Relaxed structures: Li(110) on V-ended V2AlC(0001) (211 MAX structure)

The metal film is strained to fit the substrate, and the learned potential PET-MAD placed it. DFT then relaxed the substrate's upper half and the film's two nearest planes, with the rest of the film rigid.

The strained film alone (40 Li atoms), relaxed in r2SCAN+rVV10:
40
Lattice="0 4.9883 0 -17.2798 0 0 0 0 31.9158" pbc="T T F"
Li -15.96 2.021 19.126
Li -12.493 2.014 19.126
Li -9.036 1.993 19.127
Li -5.594 1.988 19.126
Li -2.144 2.006 19.125
Li -14.225 4.514 19.127
Li -10.765 4.499 19.125
Li -7.312 4.48 19.125
Li -3.873 4.49 19.126
Li -0.413 4.51 19.126
Li -14.226 2.231 21.488
Li -10.763 2.223 21.491
Li -7.314 2.215 21.494
Li -3.869 2.219 21.492
Li -0.412 2.228 21.489
Li -15.959 4.725 21.488
Li -12.494 4.721 21.49
Li -9.036 4.712 21.491
Li -5.593 4.709 21.494
Li -2.143 4.718 21.49
Li -15.957 2.41 23.931
Li -12.501 2.41 23.931
Li -9.045 2.41 23.931
Li -5.589 2.41 23.931
Li -2.133 2.41 23.931
Li -14.229 4.904 23.931
Li -10.773 4.904 23.931
Li -7.317 4.904 23.931
Li -3.861 4.904 23.931
Li -0.405 4.904 23.931
Li -14.229 2.41 26.387
Li -10.773 2.41 26.387
Li -7.317 2.41 26.387
Li -3.861 2.41 26.387
Li -0.405 2.41 26.387
Li -15.957 4.904 26.387
Li -12.501 4.904 26.387
Li -9.045 4.904 26.387
Li -5.589 4.904 26.387
Li -2.133 4.904 26.387

The substrate's slab alone (24 Al, 24 C and 48 V atoms), relaxed in r2SCAN+rVV10:
96
Lattice="0 4.9883 0 -17.2798 0 0 0 0 31.9158" pbc="T T F"
Al -14.399 1.662 5.5
Al -11.519 1.662 5.5
Al -8.639 1.662 5.5
Al -5.759 1.662 5.5
Al -2.879 1.662 5.5
Al 0.001 1.662 5.5
Al -15.839 4.156 5.5
Al -12.959 4.156 5.5
Al -10.079 4.156 5.5
Al -7.199 4.156 5.5
Al -4.319 4.156 5.5
Al -1.439 4.156 5.5
V -15.84 0.832 7.651
V -12.96 0.832 7.651
V -10.08 0.832 7.651
V -7.2 0.832 7.651
V -4.32 0.832 7.651
V -1.44 0.832 7.651
V -14.4 3.326 7.651
V -11.52 3.326 7.651
V -8.64 3.326 7.651
V -5.76 3.326 7.651
V -2.88 3.326 7.651
V 0 3.326 7.651
C -14.4 0 8.779
C -11.52 0 8.779
C -8.64 0 8.779
C -5.76 0 8.779
C -2.88 0 8.779
C 0 0 8.779
C -15.84 2.494 8.779
C -12.96 2.494 8.779
C -10.08 2.494 8.779
C -7.2 2.494 8.779
C -4.32 2.494 8.779
C -1.44 2.494 8.779
V -14.4 1.663 9.905
V -11.52 1.663 9.905
V -8.64 1.663 9.905
V -5.76 1.663 9.905
V -2.88 1.663 9.905
V 0 1.663 9.905
V -15.84 4.157 9.905
V -12.96 4.157 9.905
V -10.08 4.157 9.905
V -7.2 4.157 9.905
V -4.32 4.157 9.905
V -1.44 4.157 9.905
Al -15.84 0.831 12.056
Al -12.96 0.831 12.056
Al -10.08 0.831 12.056
Al -7.2 0.831 12.056
Al -4.32 0.831 12.056
Al -1.44 0.831 12.056
Al -14.4 3.325 12.056
Al -11.52 3.325 12.056
Al -8.64 3.325 12.056
Al -5.76 3.325 12.056
Al -2.88 3.325 12.056
Al 0 3.325 12.056
V -14.402 1.661 14.214
V -11.522 1.661 14.214
V -8.642 1.661 14.214
V -5.762 1.661 14.214
V -2.882 1.661 14.214
V -0.002 1.661 14.214
V -15.842 4.155 14.214
V -12.962 4.155 14.214
V -10.082 4.155 14.214
V -7.202 4.155 14.214
V -4.322 4.155 14.214
V -1.442 4.155 14.214
C -15.842 2.492 15.363
C -12.962 2.492 15.363
C -10.082 2.492 15.363
C -7.202 2.492 15.363
C -4.322 2.492 15.363
C -1.442 2.492 15.363
C -14.402 4.986 15.363
C -11.522 4.986 15.363
C -8.642 4.986 15.363
C -5.762 4.986 15.363
C -2.882 4.986 15.363
C -0.002 4.986 15.363
V -15.842 0.829 16.408
V -12.962 0.829 16.408
V -10.082 0.829 16.408
V -7.202 0.829 16.408
V -4.322 0.829 16.408
V -1.442 0.829 16.408
V -14.402 3.323 16.408
V -11.522 3.323 16.408
V -8.642 3.323 16.408
V -5.762 3.323 16.408
V -2.882 3.323 16.408
V -0.002 3.323 16.408

The strained film alone (40 Li atoms), relaxed in r2SCAN+rVV10:
40
Lattice="0 4.9883 0 -17.2798 0 0 0 0 31.9158" pbc="T T F"
Li -14.248 0.143 18.67
Li -10.792 0.143 18.67
Li -7.336 0.143 18.67
Li -3.88 0.143 18.67
Li -0.424 0.143 18.67
Li -15.976 2.637 18.67
Li -12.52 2.637 18.67
Li -9.064 2.637 18.67
Li -5.608 2.637 18.67
Li -2.152 2.637 18.67
Li -15.973 0.135 21.06
Li -12.517 0.135 21.06
Li -9.061 0.135 21.06
Li -5.605 0.135 21.06
Li -2.149 0.135 21.06
Li -14.245 2.629 21.06
Li -10.789 2.629 21.06
Li -7.333 2.629 21.06
Li -3.877 2.629 21.06
Li -0.421 2.629 21.06
Li -14.243 0.141 23.512
Li -10.788 0.141 23.512
Li -7.332 0.141 23.512
Li -3.876 0.141 23.512
Li -0.42 0.141 23.512
Li -15.972 2.635 23.512
Li -12.515 2.635 23.512
Li -9.06 2.635 23.512
Li -5.604 2.635 23.512
Li -2.148 2.635 23.512
Li -15.971 0.141 25.969
Li -12.515 0.141 25.969
Li -9.059 0.141 25.969
Li -5.604 0.141 25.969
Li -2.148 0.141 25.969
Li -14.243 2.635 25.969
Li -10.787 2.635 25.969
Li -7.332 2.635 25.969
Li -3.876 2.635 25.969
Li -0.42 2.635 25.969
